Relaxed structures from a DFT study of a free-standing (111) film of 5 cation layers cut from polar orthorhombic (Pca21) Hf0.5Zr0.5O2; polar axis c, Hf and Zr in alternate planes, with 1 H2O taken up on each face per 45 Å² cell

They can include metastable forms, forms that only their symmetry keeps from distorting, and reference structures, such as a clean host or a free molecule. Many lattices were held, and may come from another functional. Learned potentials proposed many of the starting structures, and made any amorphous part.

A film (4 H, 10 Hf, 42 O and 10 Zr atoms), relaxed in r2SCAN+rVV10:
66
Lattice="7.1419 0 0 3.5415 6.3552 0 0 0 30.9" pbc="T T F"
H 6.999 5.224 7.023
O 6.404 4.885 7.697
H 5.19 5.824 8.013
O 4.489 6.352 8.514
O 3.497 2.407 8.803
O 8.797 5.811 8.755
O 6.897 2.462 9.226
Hf 5.138 1.382 9.558
Zr 1.767 1.629 9.563
Hf 7.145 4.588 9.566
Zr 3.33 4.92 9.782
O 3.328 0.234 10.252
O 8.904 3.675 10.282
O 5.208 4.379 10.289
O 6.55 0.266 10.764
O 4.671 2.031 11.459
O 1.586 1.491 11.604
O 7.197 4.589 11.87
O 3.357 4.525 12.2
Zr 3.478 0.456 12.39
Zr 5.371 3.709 12.429
Hf 8.797 3.387 12.562
Hf 7.167 0.314 12.723
O 6.948 2.318 13.192
O 5.38 5.781 13.235
O 5.204 0.094 13.334
O 2.95 2.121 13.622
O 8.29 4.067 14.433
O 5.114 3.534 14.501
O 7.21 0.246 14.859
O 3.36 0.165 15.424
Zr 7.021 2.515 15.381
Hf 5.215 5.393 15.525
Zr 8.889 5.735 15.491
Hf 3.572 2.3 15.6
O 5.398 1.479 16.165
O 3.359 4.307 16.16
O 1.605 2.118 16.273
O 6.508 4.122 16.601
O 4.674 6.046 17.399
O 8.7 5.558 17.525
O 3.617 2.259 17.791
Zr 3.442 4.495 18.337
Zr 1.78 1.358 18.374
O 6.926 2.159 18.377
Hf 5.204 1.099 18.576
Hf 7.095 4.309 18.61
O 6.918 6.312 19.121
O 8.939 3.467 19.162
O 5.154 4.096 19.25
O 10.056 6.12 19.589
O 1.591 1.18 20.389
O 4.648 1.735 20.426
O 7.183 4.305 20.824
Hf 8.72 2.965 21.315
Zr 3.444 0.124 21.352
O 3.247 4.126 21.42
Zr 5.297 3.447 21.543
Hf 10.549 6.334 21.533
O 6.969 2.035 22.036
O 5.245 5.538 22.049
O 8.694 6.127 22.279
O 2.707 1.72 22.608
H 3.432 2.168 23.135
O 4.809 2.95 23.442
H 5.434 2.36 23.877

A film (4 H, 10 Hf, 42 O and 10 Zr atoms), relaxed in r2SCAN+rVV10:
66
Lattice="7.1419 0 0 3.5415 6.3552 0 0 0 30.8" pbc="T T F"
H 6.235 4.1 6.993
O 6.399 4.808 7.617
H 5.186 5.791 7.929
O 4.515 6.332 8.446
O 3.521 2.419 8.748
O 8.815 5.802 8.716
O 6.908 2.453 9.122
Hf 5.157 1.368 9.494
Zr 1.782 1.622 9.492
Hf 7.16 4.588 9.479
Zr 3.348 4.9 9.732
O 3.332 0.225 10.165
O 8.905 3.659 10.211
O 5.228 4.373 10.252
O 6.589 0.271 10.691
O 4.689 2.013 11.393
O 1.609 1.484 11.534
O 7.218 4.587 11.802
O 3.366 4.516 12.121
Zr 3.491 0.445 12.318
Zr 5.391 3.701 12.358
Hf 8.81 3.377 12.494
Hf 7.182 0.306 12.655
O 6.964 2.311 13.12
O 5.392 5.771 13.166
O 5.22 0.085 13.265
O 2.965 2.11 13.554
O 5.128 3.526 14.433
O 8.305 4.057 14.365
O 7.225 0.238 14.791
Zr 7.036 2.507 15.314
O 3.375 0.156 15.356
Zr 8.903 5.727 15.422
Hf 3.587 2.292 15.531
Hf 5.229 5.384 15.457
O 5.412 1.47 16.097
O 3.373 4.299 16.092
O 1.62 2.11 16.205
O 6.523 4.113 16.532
O 4.689 6.036 17.331
O 8.716 5.55 17.457
O 3.632 2.25 17.723
Zr 1.795 1.349 18.304
O 6.941 2.15 18.308
Zr 3.457 4.486 18.269
Hf 5.219 1.09 18.507
Hf 7.11 4.3 18.541
O 8.954 3.458 19.093
O 6.934 6.303 19.052
O 5.17 4.087 19.182
O 10.071 6.111 19.521
O 1.607 1.171 20.32
O 4.664 1.726 20.358
O 7.199 4.296 20.756
Hf 8.736 2.955 21.246
Zr 3.461 0.115 21.284
O 3.263 4.117 21.352
Zr 5.314 3.437 21.475
Hf 10.565 6.324 21.464
O 6.985 2.026 21.968
O 5.261 5.528 21.981
O 8.71 6.119 22.212
O 2.724 1.71 22.54
H 3.449 2.158 23.067
O 4.826 2.939 23.374
H 5.45 2.348 23.807

A film (4 H, 10 Hf, 42 O and 10 Zr atoms), relaxed in r2SCAN+rVV10:
66
Lattice="7.1419 0 0 3.5415 6.3552 0 0 0 31" pbc="T T F"
H 7.003 5.211 6.978
O 6.409 4.874 7.652
H 5.196 5.815 7.969
O 4.495 6.343 8.469
O 8.801 5.803 8.712
O 3.502 2.398 8.759
O 6.901 2.453 9.183
Hf 5.142 1.373 9.515
Zr 1.771 1.62 9.518
Hf 7.15 4.58 9.522
Zr 3.335 4.911 9.738
O 3.333 0.226 10.208
O 8.909 3.666 10.238
O 5.213 4.371 10.246
O 6.555 0.256 10.72
O 4.676 2.022 11.416
O 1.592 1.483 11.559
O 7.203 4.58 11.827
O 3.363 4.516 12.158
Zr 3.483 0.448 12.346
Zr 5.377 3.7 12.387
Hf 8.803 3.378 12.519
Hf 7.172 0.305 12.68
O 6.954 2.309 13.149
O 5.385 5.773 13.193
O 5.209 0.086 13.291
O 2.955 2.111 13.58
O 8.297 4.057 14.39
O 5.12 3.525 14.458
O 7.215 0.237 14.817
Zr 7.027 2.506 15.337
O 3.366 0.157 15.384
Zr 8.894 5.726 15.45
Hf 5.221 5.384 15.482
Hf 3.577 2.293 15.558
O 5.403 1.472 16.125
O 3.366 4.299 16.12
O 1.611 2.108 16.23
O 6.515 4.113 16.556
O 4.686 6.033 17.358
O 8.708 5.551 17.482
O 3.621 2.253 17.752
Zr 1.784 1.35 18.33
O 6.932 2.152 18.332
Zr 3.45 4.488 18.301
Hf 5.209 1.093 18.531
Hf 7.098 4.302 18.563
O 8.938 3.462 19.115
O 6.93 6.303 19.076
O 5.163 4.09 19.217
O 10.074 6.124 19.533
O 1.623 1.176 20.35
O 4.656 1.725 20.387
O 7.189 4.306 20.785
Zr 3.453 0.111 21.307
Hf 8.732 2.967 21.262
O 3.251 4.128 21.341
Zr 5.316 3.424 21.511
Hf 10.555 6.33 21.48
O 6.97 2.024 21.95
O 5.248 5.535 22.025
O 8.704 6.109 22.226
O 2.751 1.734 22.566
H 3.458 2.17 23.11
O 4.868 3.08 23.447
H 4.597 3.799 24.022
